Relaxed structures: amorphous Sb11Ge10Se67Te12

A learned potential made each cell by melting and quenching, and DFT then relaxed it at 0 K.

A cell of the glass, with its volume free (Ge10Sb10Se65Te12), relaxed in r2SCAN+rVV10:
97
Lattice="14.4751 0 0 0 14.4751 0 0 0 14.4751" pbc="T T T"
Se 11.325 4.018 0.281
Se 1.094 8.533 0.395
Se 10.096 9.17 0.437
Ge 13.138 5.531 0.456
Se 2.087 1.076 0.555
Se 8.239 2.194 0.603
Ge 0.038 2.291 0.638
Se 0.37 12.587 0.993
Ge 8.055 4.528 1.097
Se 11.262 12.352 1.34
Se 3.189 11.484 1.53
Ge 5.23 8.588 1.68
Sb 13.304 8.81 1.719
Se 5.505 10.937 1.862
Se 10.141 5.158 2.006
Se 7.31 7.628 2.349
Ge 2.042 9.511 2.321
Se 8.362 13.381 2.253
Se 5.041 0.952 2.518
Ge 7.395 1.076 2.529
Se 10.48 10.386 2.461
Se 13.199 6.319 2.671
Se 6.58 5.416 2.79
Se 13.702 2.404 2.864
Se 3.635 8.094 3.377
Te 2.411 4.768 3.744
Se 0.177 9.877 3.722
Te 1.486 2.213 4.064
Se 12.823 13.285 4.115
Se 7.828 12.516 4.377
Sb 5.29 2.667 4.452
Se 7.878 2.033 4.619
Se 1.957 12.949 4.551
Te 9.793 7.3 4.935
Se 0.6 5.805 5.26
Se 11.414 11.82 5.353
Sb 7.36 9.113 5.54
Te 11.847 1.918 5.717
Se 9.563 13.188 5.804
Se 3.886 13.474 5.785
Te 11.397 4.569 5.903
Te 14.456 13.937 5.976
Se 3.939 1.303 6.234
Se 5.067 10.482 6.245
Se 5.864 7.125 6.272
Te 11.986 8.177 6.31
Sb 7.541 5.266 6.751
Se 1.618 6.693 7.138
Te 2.104 10.273 7.379
Se 5.376 4.022 7.576
Se 0.676 2.91 7.769
Se 8.383 9.638 7.891
Se 11.941 0.517 7.959
Se 8.471 2.162 8.077
Se 14.178 10.604 8.139
Se 6.946 13.282 8.095
Sb 12.737 5.104 8.541
Sb 6.17 10.829 8.534
Se 11.63 7.509 8.722
Te 1.961 4.747 9.005
Se 1.564 13.919 9.126
Se 8.197 5.82 9.337
Se 2.987 8.67 9.364
Se 4.572 1.261 9.556
Sb 6.684 3.16 9.736
Sb 10.269 1.445 9.789
Sb 0.014 1.372 9.909
Ge 0.059 12.202 9.895
Se 6.453 7.22 10.055
Ge 6.149 13.979 10.188
Se 11.509 3.669 10.358
Se 0.192 5.571 10.582
Se 12.549 13.202 10.625
Se 8.919 11.613 10.945
Se 4.834 5.829 11.046
Te 1.065 8.675 10.971
Se 4.63 12.327 11.037
Te 11.176 10.491 11.15
Se 1.765 2.558 11.636
Se 7.534 0.639 11.658
Se 1.202 11.129 11.725
Ge 3.813 1.422 11.839
Se 11.302 6.608 11.845
Se 9.758 8.321 11.905
Se 3.975 13.696 12.846
Se 5.447 2.491 13.222
Se 13.065 7.334 13.28
Te 8.186 12.317 13.301
Ge 5.427 5.916 13.383
Sb 0.699 14.083 13.35
Se 7.788 5.646 13.469
Se 13.025 1.08 13.721
Se 4.565 8.069 13.921
Se 4.163 4.159 14.337
Se 0.622 4.434 14.283
Se 7.957 9.983 14.359
Se 12.999 11.498 14.47

A cell of the glass, with its volume free (Ge10Sb12Se68Te12), relaxed in r2SCAN+rVV10:
102
Lattice="14.7982 0 0 0 14.7982 0 0 0 14.7982" pbc="T T T"
Se 4.35 9.215 0.053
Se 3.316 0.05 0.226
Se 6.526 12.4 0.163
Se 4.528 3.36 0.259
Te 11.976 7.028 0.387
Te 6.157 5.278 0.585
Se 0.766 2.413 0.702
Se 8.116 8.189 0.651
Se 1.522 6.178 0.756
Sb 14.04 9.658 0.883
Se 0.613 11.994 1.2
Se 8.425 1.744 1.915
Sb 2.534 3.992 1.851
Se 9.923 12.953 2.183
Se 7.626 9.797 2.313
Se 14.619 5.975 2.378
Se 9.698 4.961 2.549
Ge 2.971 14.43 2.534
Se 10.757 7.129 2.647
Se 3.838 12.232 2.837
Se 1.759 9.258 2.884
Se 12.694 9.99 3.037
Ge 9.681 0.262 3.288
Se 0.685 14.411 3.328
Se 11.946 0.911 3.578
Se 4.138 1.46 3.57
Ge 1.004 7.305 4.022
Se 0.528 1.843 4.126
Se 7.15 8.499 4.238
Se 4.858 9.119 4.181
Sb 8.528 12.062 4.19
Sb 0.052 10.514 4.507
Se 6.343 4.748 4.633
Ge 8.733 4.878 4.717
Se 2.782 5.974 4.786
Se 12.643 4.586 4.871
Se 10.688 11.044 5.313
Se 8.524 14.424 5.275
Sb 4.492 11.634 5.357
Te 2.622 1.931 5.567
Se 9.194 2.705 5.597
Sb 11.796 2.326 5.758
Se 14.558 8.238 5.818
Se 9.558 6.461 6.312
Se 6.136 6.376 6.447
Sb 3.938 7.822 6.406
Se 2.478 10.795 6.48
Se 7.495 10.818 6.941
Te 12.113 13.476 7.169
Sb 13.261 5.382 7.27
Se 4.755 0.186 7.452
Ge 9.806 10.836 7.49
Se 13.819 11.588 7.526
Se 0.137 3.473 7.847
Se 7.949 3.186 8.144
Ge 9.389 5.125 8.341
Te 1.972 5.247 8.286
Se 6.158 8.498 8.447
Se 10.789 8.936 8.462
Se 6.68 14.025 8.499
Se 11.5 4.049 8.691
Se 13.17 0.557 8.752
Se 1.757 13.605 8.784
Se 10.34 12.782 8.857
Te 6.06 11.465 8.963
Se 3.173 0.761 9.078
Se 4.566 3.653 9.217
Ge 12.793 10.083 9.157
Se 14.66 8.614 9.366
Te 4.543 7.04 9.757
Se 6.763 3.44 10.225
Se 8.817 6.351 10.239
Se 1.652 5.402 10.814
Se 3.417 9.084 10.793
Te 7.357 0.572 10.96
Te 0.875 13.02 11.024
Te 13.205 14.55 11.086
Te 11.354 6.452 11.357
Se 10.162 2.562 11.488
Se 12.47 10.654 11.459
Sb 3.607 3.836 11.675
Ge 14.218 9.016 11.702
Se 8.589 13.165 11.717
Se 2.148 1.696 11.936
Se 4.622 12.732 11.867
Se 7.233 9.74 12.005
Se 13.836 6.927 12.709
Ge 6.741 11.998 12.654
Se 8.319 2.279 12.977
Se 5.979 6.309 12.983
Sb 2.801 8.007 13.038
Se 1.131 10.052 13.033
Te 11.605 3.807 13.136
Se 0.653 3.025 13.255
Se 10.235 7.775 13.295
Ge 6.363 8.514 13.834
Se 11.999 10.741 14.327
Se 14.607 13.337 14.258
Sb 3.94 12.349 14.436
Se 12.297 13.081 14.535
Sb 9.482 0.511 14.642
Se 11.835 1.526 14.566

A cell of the glass, with its volume free (Ge10Sb10Se66Te12), relaxed in r2SCAN+rVV10:
98
Lattice="14.4835 0 0 0 14.4835 0 0 0 14.4835" pbc="T T T"
Sb 14.474 13.777 0.193
Te 10.626 4.023 0.347
Te 5.096 8.279 0.41
Se 7.546 9.187 0.384
Se 12.703 1.272 0.664
Te 0.4 9.815 0.842
Se 2.725 6.432 1.044
Te 6.304 5.92 1.053
Se 4.022 11.639 1.11
Ge 7.35 11.394 1.257
Se 8.541 3.017 1.412
Se 12.919 12.087 1.493
Sb 3.938 2.906 1.576
Se 5.267 0.734 1.912
Se 9.535 11.706 2.236
Sb 9.237 14.414 2.168
Se 12.867 6.534 2.266
Se 0.027 3.621 2.742
Se 13.015 8.867 2.784
Se 5.668 11.638 2.87
Te 2.624 8.233 3.079
Se 0.512 1.272 3.254
Se 9.015 6.393 3.406
Ge 8.241 4.138 3.524
Se 5.903 4.112 3.746
Se 11.209 0.122 3.857
Se 11.299 2.482 4.097
Se 1.653 4.703 4.098
Se 4.875 7.841 4.147
Se 2.568 1.467 4.3
Te 11.393 6.036 4.271
Se 0.58 12.699 4.753
Se 8.106 9.809 5.029
Se 9.336 2.972 5.298
Te 1.657 10.415 5.274
Te 13.748 9.073 5.409
Se 11.388 11.686 5.629
Se 7.678 13.63 5.579
Se 1.81 3.139 5.833
Te 4.845 6.034 5.952
Se 6.238 9.942 6.394
Se 3.933 12.936 6.526
Ge 9.929 10.021 6.594
Ge 9.731 13.152 6.653
Se 13.651 5.816 6.9
Te 14.29 13.23 7.119
Se 10.477 7.812 7.327
Sb 6.329 12.353 7.465
Se 10.734 0.581 7.658
Se 12.366 4.006 7.688
Se 3.623 7.463 7.77
Se 1.266 0.655 7.978
Ge 12.674 7.499 8.34
Se 9.109 11.454 8.327
Se 13.845 9.475 8.375
Ge 3.467 14.328 8.377
Se 4.932 1.759 8.466
Se 7.767 3.231 8.463
Se 7.588 7.784 9.092
Ge 9.101 1.426 9.215
Sb 2.634 4.411 9.19
Se 13.916 3.182 9.289
Ge 5.237 8.11 9.432
Te 2.481 10.365 9.661
Sb 9.477 4.711 9.822
Se 11.859 12.535 9.832
Se 5.036 10.433 9.926
Se 7.816 14.129 10.082
Se 4.972 4.846 10.342
Sb 11.081 10.125 10.442
Ge 5.685 0.745 10.541
Se 12.124 6.599 10.526
Se 1.413 6.269 10.574
Se 3.995 13.521 10.573
Se 10.569 2.503 10.723
Ge 13.887 5.03 10.831
Se 14.01 12.635 10.788
Se 1.994 2.496 10.881
Se 4.601 6.9 11.391
Te 8.153 8.256 11.551
Se 8.836 10.74 11.644
Se 8.006 4.945 12.019
Se 1.91 9.565 11.971
Se 13.511 14.335 12.345
Se 6.042 1.706 12.623
Se 12.708 10.009 12.576
Sb 1.944 4.045 12.95
Se 13.78 4.22 13.046
Se 9.611 5.909 13.474
Se 1.798 11.459 13.457
Se 5.305 4.12 14.044
Se 7.246 13.061 14.034
Se 11.248 8.973 14.141
Sb 11.008 11.581 14.236
Sb 4.744 13.881 14.212
Se 10.683 0.317 14.448
Se 2.209 1.856 14.38
Se 0.882 7.472 14.408

A cell of the glass, with its volume free (Ge10Sb12Se68Te12), relaxed in r2SCAN+rVV10:
102
Lattice="14.6995 0 0 0 14.6995 0 0 0 14.6995" pbc="T T T"
Se 1.005 10.572 0.01
Sb 10.664 7.759 0.317
Se 14.103 2.508 0.379
Se 9.762 10.282 0.403
Se 8.25 13.77 0.538
Sb 12.007 14.459 0.588
Se 6.387 0.444 0.79
Sb 7.025 4.829 0.997
Se 13.091 8.433 0.992
Se 5.967 9.004 1.041
Se 12.518 11.913 1.141
Se 1.008 14.353 1.441
Sb 1.668 2.201 1.63
Se 11.783 5.142 1.776
Se 4.737 3.868 1.933
Se 2.184 10.133 2.079
Se 8.54 3.055 2.184
Se 9.856 14.545 2.155
Se 1.081 6.048 2.268
Te 4.734 14.042 2.394
Ge 13.479 6.615 2.475
Se 6.194 10.645 2.69
Se 7.704 6.532 2.873
Se 12.012 11.641 3.364
Te 9.34 11.881 3.526
Sb 11.683 3.171 3.621
Te 0.776 11.266 3.85
Ge 8.328 4.534 4.023
Se 4.381 7.124 3.967
Ge 4.756 4.768 4.116
Se 7.683 9.921 4.346
Se 13.251 14.68 4.346
Se 4.967 0.799 4.455
Se 10.89 8.065 4.466
Se 2.215 13.249 4.539
Te 0.509 1.623 4.711
Se 13.926 3.875 4.704
Sb 1.943 6.583 4.734
Se 13.168 7.37 4.712
Se 2.816 4.18 5.369
Se 10.207 4.414 5.409
Se 6.529 3.937 5.459
Se 11.672 1.034 5.735
Te 8.499 0.441 5.758
Se 9.574 12.859 5.919
Te 4.236 10.04 6.004
Se 6.087 14.278 6.122
Se 12.284 10.692 6.536
Te 3.274 12.565 6.833
Sb 11.041 8.459 7.043
Te 0.556 9.453 7.206
Se 8.8 9.76 7.262
Se 6.129 6.857 7.399
Se 2.993 8.607 7.713
Se 14.324 13.491 7.753
Se 12.729 4.47 7.947
Se 0.002 5.702 8.249
Sb 12.491 0.81 8.346
Se 2.216 0.381 8.435
Se 4.138 1.839 8.517
Ge 7.599 8.239 8.618
Se 10.088 2.497 8.765
Sb 12.857 11.764 8.897
Se 14.261 7.938 8.974
Se 10.892 13.547 9.065
Te 5.47 5.163 9.196
Se 2.921 5.338 9.255
Se 7.31 13.01 9.448
Se 9.186 6.766 9.673
Se 4.974 12.766 9.667
Se 6.162 9.435 10.041
Sb 11.478 4.057 10.241
Te 4.226 0.435 10.57
Se 9.92 10.464 10.946
Ge 7.641 11.097 10.868
Se 1.511 11.284 11
Se 12.531 1.952 11.467
Ge 2.196 5.612 11.534
Ge 9.608 8.177 11.541
Se 6.653 0.808 11.626
Sb 10.233 0.753 11.601
Se 0.635 3.82 11.67
Se 7.617 4.358 11.681
Te 14.202 12.527 12.039
Se 0.541 0.123 12.214
Se 0.874 7.499 12.181
Se 11.637 7.628 12.548
Se 6.099 2.899 12.635
Se 4.151 9.328 12.714
Se 7.75 7.724 12.962
Se 6.904 11.697 13.044
Se 3.947 5.661 13.109
Ge 2.682 11.108 13.056
Se 11.121 13.43 13.09
Se 9.58 4.219 13.178
Se 3.876 13.066 13.645
Te 14.21 4.706 13.819
Se 9.518 2.02 13.888
Ge 2.067 14.571 14.015
Se 3.151 1.936 14.085
Sb 2.613 7.724 14.096
Ge 7.651 9.739 14.217

A cell of the glass, with its volume free (Ge10Sb10Se66Te12), relaxed in r2SCAN+rVV10:
98
Lattice="14.5236 0 0 0 14.5236 0 0 0 14.5236" pbc="T T T"
Se 11.516 0.499 0.367
Ge 12.872 3.917 0.543
Se 8.251 7.981 0.642
Ge 5.857 11.973 0.638
Se 9.242 0.138 0.732
Se 4.857 14.172 0.661
Se 4.328 10.227 1.02
Se 11.234 10.618 0.95
Te 9.395 4.3 1.447
Se 0.391 14.01 1.422
Se 1.913 12.195 1.568
Se 0.549 10.327 1.672
Ge 1.445 4.961 1.798
Se 12.382 2.022 1.959
Se 13.685 5.603 2.015
Ge 4.796 6.4 2.022
Se 7.677 11.777 2.115
Se 5.316 4.059 2.391
Se 10.27 6.416 2.619
Se 1.75 2.816 2.834
Se 2.564 6.825 2.769
Se 7.139 1.323 3.137
Se 10.898 10.479 3.27
Te 6.482 7.87 3.38
Se 4.37 13.37 3.637
Se 12.663 9.001 3.853
Se 0.002 10.372 4.006
Se 12.398 13.662 4.028
Te 3.715 3.639 4.313
Te 8.066 3.383 4.373
Se 11.261 5.731 4.627
Te 5.304 0.76 4.83
Se 3.668 9.703 5.005
Sb 13.278 1.244 5.259
Se 0.863 14.203 5.32
Se 5.026 7.796 5.459
Se 9.92 2.159 5.619
Se 8.119 10.368 5.589
Se 9.435 6.064 6.093
Sb 10.837 13.158 6.09
Sb 10.068 8.648 6.235
Te 1.31 8.245 6.298
Se 2.595 0.885 6.41
Sb 4.589 11.56 6.662
Se 5.342 4.66 6.881
Se 12.188 11.051 6.957
Se 13.608 7.141 7.257
Se 12.096 0.455 7.456
Se 1.631 4.073 7.571
Se 7.36 1.228 7.653
Se 2.233 11.763 7.729
Ge 7.763 10.508 7.943
Te 8.972 3.187 8.086
Ge 3.51 5.459 8.124
Se 2.824 7.741 8.268
Se 12.495 3.801 8.413
Ge 2.641 13.999 8.381
Ge 14.364 5.314 8.539
Se 5.247 1.905 8.556
Se 9.03 8.623 8.649
Se 5.552 10.173 8.656
Se 8.885 12.376 8.905
Se 4.88 14.156 9.271
Sb 11.033 10.883 9.376
Sb 6.596 6.106 9.459
Se 0.983 0.379 9.839
Se 11.605 7.308 9.947
Se 12.405 13.065 9.897
Se 0.064 9.675 9.993
Se 8.073 4.271 10.427
Se 4.23 5.359 10.409
Te 2.502 2.384 10.476
Se 11.757 3.787 10.647
Se 0.547 5.788 10.738
Ge 13.693 7.7 10.98
Se 7.01 7.89 11.419
Te 10.862 14.267 11.495
Se 2.986 11.684 11.718
Te 12.766 1.753 11.777
Se 7.24 1.052 12.079
Se 10.164 10.342 12.107
Ge 1.007 10.452 12.053
Sb 10.618 7.786 12.341
Te 4.993 14.244 12.585
Se 3.317 1.755 12.814
Se 6.638 11.682 12.938
Sb 4.211 9.652 12.968
Se 13.744 11.72 13.052
Se 13.074 7.926 13.247
Se 1.785 8.618 13.315
Sb 7.259 6.318 13.42
Te 0.365 13.945 13.389
Se 0.196 3.208 13.699
Se 10.943 4.622 13.879
Se 1.882 4.855 13.999
Se 7.904 1.806 14.145
Se 4.731 6.594 14.169
Sb 8.789 10.516 14.503

A cell of the glass, with its volume free (Ge10Sb12Se68Te12), relaxed in r2SCAN+rVV10:
102
Lattice="14.667 0 0 0 14.667 0 0 0 14.667" pbc="T T T"
Te 9.506 1.084 0.24
Se 5.436 1.581 0.446
Se 11.737 2.229 0.557
Se 1.698 9.314 0.597
Ge 0.637 11.419 1.009
Se 2.486 12.953 1.038
Se 3.21 4.852 1.34
Ge 11.049 6.515 1.266
Se 9.002 7.736 1.288
Se 6.135 5.269 1.452
Se 10.613 10.411 1.523
Ge 1.365 2.032 1.676
Ge 12.267 12.046 1.669
Se 7.168 12.974 1.664
Se 12.944 7.855 1.828
Se 0.889 4.331 1.867
Te 4.883 11.098 2.13
Se 14.372 0.531 2.363
Se 10.913 13.848 2.499
Se 2.729 9.457 2.738
Se 10.199 4.949 2.837
Te 11.838 3.021 2.979
Se 3.188 1.425 3.071
Se 6.638 9.393 3.12
Se 14.138 11.478 3.106
Se 7.13 0.117 3.174
Sb 5.294 7.108 3.233
Sb 9.415 11.794 3.412
Sb 1.751 13.89 3.409
Se 4.82 12.498 4.442
Se 13.864 5.858 4.525
Se 9.766 8.542 4.55
Se 6.954 5.861 4.828
Se 2.871 5.15 5.091
Se 8.311 14.295 5.173
Se 11.41 11.808 5.311
Se 1.126 6.756 5.445
Se 12.568 0.652 5.711
Te 4.032 10.457 5.778
Sb 14.387 2.508 5.877
Se 1.501 10.581 5.877
Se 5.775 2.259 6.001
Se 12.748 4.493 6.133
Se 14.25 13.761 6.08
Ge 11.067 9.67 6.174
Sb 7.958 7.727 6.295
Se 13.137 8.595 6.643
Te 6.282 14.234 6.8
Se 7.781 3.098 6.946
Te 3.147 0.936 7.267
Sb 4.424 5.128 7.29
Se 9.709 6.062 7.33
Se 3.897 7.747 7.342
Se 6.798 11.689 7.748
Se 1.124 11.264 8.122
Se 9.803 9.773 8.232
Te 10.347 13.359 8.213
Te 0.742 14.553 8.398
Se 14.284 2.173 8.482
Sb 13.798 9.59 8.944
Se 2.54 4.544 8.994
Se 0.77 7.558 9.049
Se 10.08 1.094 9.099
Ge 9.989 7.531 9.127
Se 4.936 8.669 9.219
Te 7.57 3.52 9.429
Te 3.641 2.336 9.606
Sb 13.146 5.1 9.577
Se 6.522 5.842 9.579
Se 6.99 12.133 9.982
Se 12.944 13.462 10.116
Se 12 7.362 10.359
Se 3.391 12.794 10.427
Te 9.612 11.93 10.658
Se 11.159 3.79 10.776
Se 8.377 7.266 10.876
Ge 11.326 0.362 10.962
Se 3.394 9.181 10.965
Se 6.386 0.427 11.444
Ge 0.804 7.165 11.391
Se 1.442 12.218 11.643
Se 14.662 4.939 11.724
Te 0.14 14.442 11.745
Se 12.396 2.204 12.012
Sb 6.397 9.717 12.018
Se 3.057 7.188 12.158
Se 4.907 3.986 12.436
Se 10.129 8.661 12.38
Se 9.916 13.816 12.478
Sb 4.413 13.836 12.606
Se 14.193 8.704 12.666
Ge 6.425 2.199 13.032
Se 8.741 10.445 13.057
Se 8.632 3.016 13.289
Se 5.578 11.715 13.53
Se 11.823 5.599 13.898
Se 1.821 1.895 13.974
Se 5.702 8.24 14.089
Sb 7.527 6.421 14.257
Se 13.49 12.112 14.289
Ge 3.779 3.166 14.38
Sb 14.104 6.685 14.473
